Relaxed structures: Cmcm Zr3AlN(001) on P213 CoSi(100)

3 cells of Zr3AlN(001) on 3 of CoSi(100), with [110] along [011]; the film is strained by +3.2% and −4.2% in the plane and +0.9% along its normal. The learned potential PET-MAD placed the film on the substrate, for up to three pairs of terminations. DFT then relaxed up to 6 Å on each side of the interface, with the rest of the substrate held and the rest of the film rigid, and the same atoms of each slab alone.

The interface (9 Al, 36 Co, 9 N, 36 Si and 27 Zr atoms), relaxed in r2SCAN+rVV10:
117
Lattice="4.3759 4.3759 0 -8.7518 4.3759 0 0 0 38.4" pbc="T T F"
Co 0.474 1.757 6.629
Si -1.705 2.561 6.563
Co -3.902 6.132 6.629
Co 0.474 6.132 6.629
Si -6.081 6.937 6.563
Si -1.705 6.937 6.563
Si -3.958 3.941 7.205
Si 0.418 3.941 7.205
Si -3.958 8.317 7.205
Co -6.108 4.793 7.438
Co -1.732 4.793 7.438
Co 2.644 4.793 7.438
Si -0.408 1.772 8.705
Co -2.637 2.651 8.717
Co 1.739 2.651 8.717
Si -4.784 6.148 8.705
Si -0.408 6.148 8.705
Co -2.637 7.027 8.717
Si -6.983 4.781 9.519
Si -2.607 4.781 9.519
Si 1.769 4.781 9.519
Co -4.836 3.902 9.598
Co -0.46 3.902 9.598
Co -4.836 8.278 9.598
Co 0.455 1.722 10.851
Si -1.78 2.591 10.892
Co -3.921 6.098 10.851
Co 0.455 6.098 10.851
Si -6.156 6.967 10.892
Si -1.78 6.967 10.892
Si -3.966 3.966 11.706
Si 0.41 3.966 11.706
Si -3.966 8.342 11.706
Co -6.108 4.831 11.751
Co -1.732 4.832 11.751
Co 2.644 4.832 11.751
Co -2.644 2.644 13.028
Co 1.732 2.644 13.028
Co -2.644 7.019 13.028
Si -0.41 1.778 13.074
Si -4.786 6.154 13.074
Si -0.41 6.154 13.074
Co -4.832 3.909 13.937
Co -0.463 3.917 13.944
Si -6.971 4.781 13.888
Si -2.592 4.788 13.891
Si 1.771 4.782 13.883
Co -4.826 8.293 13.925
Co 0.461 1.733 15.206
Co -3.908 6.081 15.205
Co 0.455 6.092 15.23
Si -1.781 2.598 15.277
Si -6.128 6.958 15.257
Si -1.766 6.969 15.31
Si -3.942 3.968 16.047
Si 0.406 3.959 16.093
Co -6.108 4.847 16.114
Co 2.646 4.822 16.061
Si -3.958 8.325 16.052
Co -1.733 4.8 16.182
Co 1.722 2.638 17.381
Co -2.652 2.671 17.442
Co -2.717 6.992 17.405
Si -0.406 1.795 17.466
Si -0.438 6.052 17.53
Si -4.851 6.117 17.767
Co -4.937 3.806 18.083
Co 3.928 3.959 18.186
Si 1.881 4.856 18.172
Si -7.112 4.818 18.273
Si -2.769 4.807 18.377
Co -0.429 3.894 18.477
Zr 2.034 2.918 20.033
Zr 0.507 5.929 20.156
Zr -0.628 1.467 20.329
Zr -5.133 4.405 20.302
Zr -3.429 7.27 20.344
N -0.014 3.698 20.461
N -7.22 5.146 20.456
N -1.424 6.639 20.799
Zr -1.969 4.454 20.97
Al -2.469 2.106 22.646
Al 3.363 3.665 22.592
Zr 0.462 3.89 22.739
Zr -6.967 5.337 22.723
Al -4.075 5.296 22.779
Zr -0.946 6.895 22.849
Zr -2.008 4.413 24.612
Zr -0.542 1.495 24.67
Zr -3.453 7.351 24.692
N 0.035 3.663 25.016
N -7.259 5.121 25.016
N -1.424 6.58 25.016
Zr 2.072 2.918 25.385
Zr -5.221 4.376 25.385
Zr 0.613 5.835 25.385
Zr -0.387 3.398 27.278
Al -3.186 3.661 27.258
Zr -7.68 4.856 27.278
Al 2.649 5.12 27.258
Zr -1.846 6.315 27.278
Al -4.644 6.578 27.258
Zr 2.089 2.923 29.161
Zr -5.204 4.382 29.161
Zr 0.63 5.841 29.161
N 0.057 3.669 29.503
N -7.236 5.128 29.503
N -1.402 6.587 29.503
Zr -0.548 1.477 29.885
Zr -2.007 4.394 29.885
Zr -3.465 7.312 29.885
Zr 0.455 3.94 31.66
Zr -6.838 5.399 31.66
Zr -1.004 6.857 31.66
Al -2.506 2.229 31.86
Al 3.329 3.688 31.86
Al -3.964 5.146 31.86

The strained slab of Cmcm Zr3AlN(001) alone (9 Al, 9 N and 27 Zr atoms), relaxed in r2SCAN+rVV10:
45
Lattice="4.3759 4.3759 0 -8.7518 4.3759 0 0 0 25.6" pbc="T T F"
Zr 2.125 2.887 6.987
Zr -5.168 4.345 6.987
Zr 0.666 5.804 6.987
N 0.104 3.667 7.191
N -7.189 5.126 7.191
N -1.354 6.584 7.191
Zr -0.469 1.544 7.632
Zr -1.928 4.461 7.632
Zr -3.387 7.378 7.632
Al -2.539 2.228 9.499
Al 3.295 3.686 9.499
Zr 0.483 3.929 9.528
Al -3.998 5.145 9.499
Zr -6.81 5.388 9.529
Zr -0.975 6.847 9.528
Zr -0.532 1.493 11.411
Zr -1.991 4.41 11.411
Zr -3.45 7.327 11.411
N 0.047 3.657 11.772
N -7.246 5.116 11.772
N -1.411 6.574 11.772
Zr 2.085 2.912 12.141
Zr -5.209 4.371 12.141
Zr 0.626 5.829 12.141
Zr -0.375 3.392 14.035
Al -3.173 3.655 14.014
Zr -7.668 4.851 14.035
Al 2.662 5.114 14.014
Zr -1.833 6.309 14.035
Al -4.632 6.573 14.014
Zr 2.101 2.918 15.918
Zr -5.192 4.376 15.918
Zr 0.643 5.835 15.918
N 0.069 3.664 16.259
N -7.224 5.122 16.259
N -1.389 6.581 16.259
Zr -0.536 1.472 16.642
Zr -1.994 4.389 16.642
Zr -3.453 7.306 16.642
Zr 0.467 3.934 18.417
Zr -6.826 5.393 18.417
Zr -0.991 6.852 18.417
Al -2.493 2.224 18.617
Al 3.341 3.682 18.617
Al -3.952 5.141 18.617

The interface (9 Al, 36 Co, 9 N, 36 Si and 27 Zr atoms), relaxed in r2SCAN+rVV10:
117
Lattice="4.3759 4.3759 0 -8.7518 4.3759 0 0 0 38.4" pbc="T T F"
Si -1.705 2.561 6.607
Si -6.081 6.937 6.607
Si -1.705 6.937 6.607
Co 0.474 1.757 6.673
Co -3.902 6.132 6.673
Co 0.474 6.132 6.673
Si -3.958 3.941 7.249
Si 0.418 3.941 7.249
Si -3.958 8.317 7.249
Co -6.108 4.793 7.482
Co -1.732 4.793 7.482
Co 2.644 4.793 7.482
Si -0.408 1.772 8.749
Si -4.784 6.148 8.749
Si -0.408 6.148 8.749
Co -2.637 2.651 8.761
Co 1.739 2.651 8.761
Co -2.637 7.027 8.761
Co -4.836 3.902 9.643
Co -0.46 3.902 9.643
Si -6.983 4.781 9.563
Si -2.607 4.781 9.563
Si 1.769 4.781 9.563
Co -4.836 8.278 9.643
Co 0.455 1.722 10.895
Si -1.78 2.591 10.936
Co -3.921 6.098 10.895
Co 0.455 6.098 10.895
Si -6.156 6.967 10.936
Si -1.78 6.967 10.936
Si -3.966 3.966 11.75
Si 0.41 3.966 11.75
Si -3.966 8.342 11.75
Co -6.108 4.831 11.795
Co -1.732 4.832 11.795
Co 2.644 4.832 11.795
Si -0.41 1.778 13.118
Co -2.644 2.644 13.072
Co 1.732 2.644 13.072
Si -4.786 6.154 13.118
Si -0.41 6.154 13.118
Co -2.644 7.019 13.072
Si -6.979 4.787 13.933
Si -2.594 4.787 13.927
Si 1.788 4.776 13.934
Co -4.83 3.918 13.971
Co -0.452 3.917 13.98
Co 3.919 3.919 13.992
Co 0.475 6.078 15.237
Co 0.461 1.718 15.27
Si -1.748 2.578 15.297
Si 2.596 2.608 15.328
Co -3.921 6.109 15.258
Si -1.775 6.978 15.307
Si 0.399 3.946 16.138
Si -3.95 3.959 16.072
Co -6.097 4.825 16.147
Co -1.719 4.837 16.156
Co 2.655 4.836 16.203
Si -3.977 8.354 16.16
Co -2.649 2.646 17.368
Co -2.647 7.031 17.445
Co 1.688 2.672 17.468
Si -0.374 6.115 17.492
Si -4.803 6.172 17.53
Si -0.473 1.792 17.683
Si -2.701 4.883 18.246
Co -4.792 3.845 18.251
Si -6.958 4.811 18.267
Si 1.637 4.858 18.33
Co 3.889 3.919 18.401
Co -0.531 3.992 18.434
Al -0.881 6.431 20.031
Zr 0.844 2.09 20.219
Zr -2.33 3.186 20.259
Zr -5.036 5.239 20.273
Al -3.406 7.84 20.279
Al 2.821 4.797 20.44
Zr 0.23 4.439 22.027
Zr -2.707 5.812 22.24
Zr -5.599 7.279 22.366
N 0.971 2.387 22.537
N -1.943 3.777 22.475
N -4.875 5.222 22.592
Zr -4.142 3.186 22.773
Zr -7.035 4.695 22.843
Zr -1.146 1.797 22.887
Al 0.973 5.58 24.74
Zr 1.237 2.79 24.797
Al 3.939 4.113 24.82
Zr -1.67 4.224 24.76
Zr -4.596 5.65 24.808
Al -1.916 7.04 24.774
Zr -1.189 1.773 26.676
Zr -4.106 3.232 26.676
Zr -7.024 4.691 26.676
N 0.985 2.351 27.04
N -1.932 3.81 27.04
N -4.849 5.269 27.04
Zr 0.241 4.39 27.403
Zr -2.676 5.848 27.403
Zr -5.593 7.307 27.403
Zr 0.718 1.911 29.274
Zr -2.2 3.369 29.274
Zr -5.117 4.828 29.274
Al 2.42 4.925 29.332
Al -0.497 6.383 29.332
Al -3.414 7.842 29.332
Zr 0.204 4.301 31.184
Zr -2.713 5.76 31.184
Zr -5.63 7.218 31.184
N 0.95 2.243 31.625
N -1.967 3.701 31.625
N -4.884 5.16 31.625
Zr -1.177 1.725 31.833
Zr -4.094 3.184 31.833
Zr -7.011 4.642 31.833

The strained slab of Cmcm Zr3AlN(001) alone (9 Al, 9 N and 27 Zr atoms), relaxed in r2SCAN+rVV10:
45
Lattice="4.3759 4.3759 0 -8.7518 4.3759 0 0 0 25.6" pbc="T T F"
Al 2.485 4.969 6.995
Al -0.433 6.428 6.995
Al -3.35 7.887 6.995
Zr 0.738 1.968 7.173
Zr -2.18 3.427 7.173
Zr -5.097 4.885 7.173
Zr 0.275 4.417 8.941
Zr -2.642 5.876 8.941
Zr -5.559 7.334 8.941
N 1.004 2.357 9.341
N -1.913 3.816 9.341
N -4.83 5.274 9.341
Zr -1.158 1.782 9.708
Zr -4.075 3.241 9.707
Zr -6.992 4.7 9.708
Zr 1.274 2.781 11.572
Al 3.924 4.106 11.575
Zr -1.643 4.239 11.572
Al 1.006 5.565 11.575
Zr -4.56 5.698 11.572
Al -1.911 7.023 11.575
Zr -1.171 1.773 13.46
Zr -4.088 3.232 13.46
Zr -7.005 4.691 13.46
N 1.004 2.351 13.824
N -1.914 3.81 13.824
N -4.831 5.269 13.824
Zr 0.26 4.389 14.187
Zr -2.658 5.848 14.187
Zr -5.575 7.307 14.187
Zr 0.736 1.911 16.058
Zr -2.181 3.369 16.058
Zr -5.098 4.828 16.058
Al 2.439 4.924 16.116
Al -0.478 6.383 16.116
Al -3.396 7.842 16.116
Zr 0.223 4.301 17.968
Zr -2.694 5.759 17.968
Zr -5.612 7.218 17.968
N 0.969 2.243 18.409
N -1.948 3.701 18.409
N -4.866 5.16 18.409
Zr -1.159 1.725 18.617
Zr -4.076 3.184 18.617
Zr -6.993 4.642 18.617
